Relaxed crystal structures

MoO2Cl2·H2O (Pmn21), relaxed in r2SCAN+D4:
{"group": "Pmn2_1", "cell": {"a": 9.157, "b": 3.872, "c": 6.883}, "sites": [["Mo", "2a", 0, 0.1946, 0], ["O", "2a", 0, 0.2416, 0.2416], ["O", "2a", 0, 0.2501, 0.6687], ["O", "2a", 0, 0.749, 0.9697], ["H", "4b", 0.0851, 0.3298, 0.5982], ["Cl", "4b", 0.2484, 0.2723, 0.9381]]}

MoO3·H2O (Cm), relaxed in r2SCAN+D4:
{"group": "Cm", "cell": {"a": 5.382, "b": 5.315, "c": 5.95, "beta": 116.4}, "sites": [["Mo", "2a", 0.079, 0, 0.064], ["O", "4b", 0.2598, 0.2553, 0.0091], ["O", "2a", 0.2109, 0, 0.3835], ["O", "2a", 0.8292, 0, 0.6306], ["H", "4b", 0.7135, 0.1471, 0.5621]]}

MoO3·2H2O (Cm), relaxed in r2SCAN+D4:
{"group": "Cm", "cell": {"a": 5.425, "b": 5.287, "c": 6.84, "beta": 85.52}, "sites": [["Mo", "2a", 0.048, 0, 0.05], ["O", "4b", 0.2581, 0.2555, 0.0116], ["O", "2a", -0.0101, 0, 0.3007], ["O", "2a", 0.0438, 0, 0.7195], ["H", "4b", 1.0044, 0.1521, 0.6478], ["O", "2a", 0.5315, 0, 0.5337], ["H", "2a", 0.6705, 0, 0.4346], ["H", "2a", 0.3855, 0, 0.4615]]}

MoO2(OH)2 (Fmm2), relaxed in r2SCAN+D4:
{"group": "Fmm2", "cell": {"a": 9.762, "b": 5.591, "c": 5.452}, "sites": [["Mo", "4a", 0, 0, 0.044], ["O", "8c", 0, 0.2423, 0.2438], ["O", "8d", 0.1886, 0, 0.9639], ["H", "8d", 0.2181, 0, 0.7933]]}

MoO2(OH)2 (Fmm2), relaxed in r2SCAN:
{"group": "Fmm2", "cell": {"a": 9.922, "b": 5.603, "c": 5.472}, "sites": [["Mo", "4a", 0, 0, 0.044], ["O", "8c", 0, 0.2419, 0.2431], ["O", "8d", 0.1857, 0, 0.964], ["H", "8d", 0.2155, 0, 0.7945]]}

MoO2(OH)2·H2O (C2), relaxed in r2SCAN+D4:
{"group": "C2", "cell": {"a": 5.571, "b": 5.675, "c": 6.823, "beta": 103.91}, "sites": [["Mo", "2a", 0, 0.044, 0], ["O", "4c", 0.2452, 0.2349, 0.0094], ["O", "4c", 0.0876, 0.9626, 0.2759], ["H", "4c", 0.044, 0.816, 0.3408], ["O", "2b", 0, 0.6265, 0.5], ["H", "4c", 0.8575, 0.5315, 0.4291]]}

MoO(OH)2 (Cc), relaxed in r2SCAN+D4:
{"group": "Cc", "cell": {"a": 5.64, "b": 15.994, "c": 3.774, "beta": 131.82}, "sites": [["Mo", "4a", 0, 0.086, 0.25], ["O", "4a", 0.0012, 0.9461, 0.2516], ["O", "4a", 0.4995, 0.0816, 0.6909], ["O", "4a", -0.0091, 0.2032, 0.2554], ["H", "4a", 0.5003, 0.062, 0.4483], ["H", "4a", 0.1932, 0.2367, 0.4576]]}

MoO2(OH)2 (Cmc21), relaxed in r2SCAN+D4:
{"group": "Cmc2_1", "cell": {"a": 5.535, "b": 9.809, "c": 5.329}, "sites": [["Mo", "4a", 0, 0.2409, 0], ["O", "4a", 0, 0.0702, 0.1636], ["O", "4a", 0, 0.4341, -0.0095], ["O", "8b", 0.2453, 0.2151, 0.8013], ["H", "4a", 0, 0.0569, 0.3442], ["H", "4a", 0, 0.4831, 0.1498]]}

MoO(OH)3 (P1), relaxed in r2SCAN+D4:
{"group": "P1", "cell": {"a": 4.009, "b": 4.036, "c": 5.432, "alpha": 108.51, "beta": 110.01, "gamma": 93.43}, "sites": [["Mo", "1a", 0, 0, 0], ["O", "1a", 0.0035, 0.5791, 0.9997], ["O", "1a", 0.1819, 0.2885, 0.397], ["O", "1a", 0.4769, 0.0862, 0.9571], ["O", "1a", 0.7689, 0.9168, 0.6009], ["H", "1a", 0.3662, 0.4972, 0.4565], ["H", "1a", 0.4092, 0.0941, 0.7681], ["H", "1a", 0.8748, 0.0612, 0.5233]]}

MoO(OH)3 (P1), relaxed in r2SCAN+U+rVV10:
{"group": "P1", "cell": {"a": 4.021, "b": 4.005, "c": 5.387, "alpha": 108.4, "beta": 110.44, "gamma": 93.46}, "sites": [["Mo", "1a", 0, 0, 0], ["O", "1a", 0.0076, 0.5745, 0.9984], ["O", "1a", 0.1784, 0.2909, 0.4028], ["O", "1a", 0.4774, 0.0849, 0.957], ["O", "1a", 0.7605, 0.9129, 0.595], ["H", "1a", 0.3706, 0.4945, 0.4617], ["H", "1a", 0.4071, 0.0927, 0.7653], ["H", "1a", 0.8728, 0.0567, 0.5191]]}
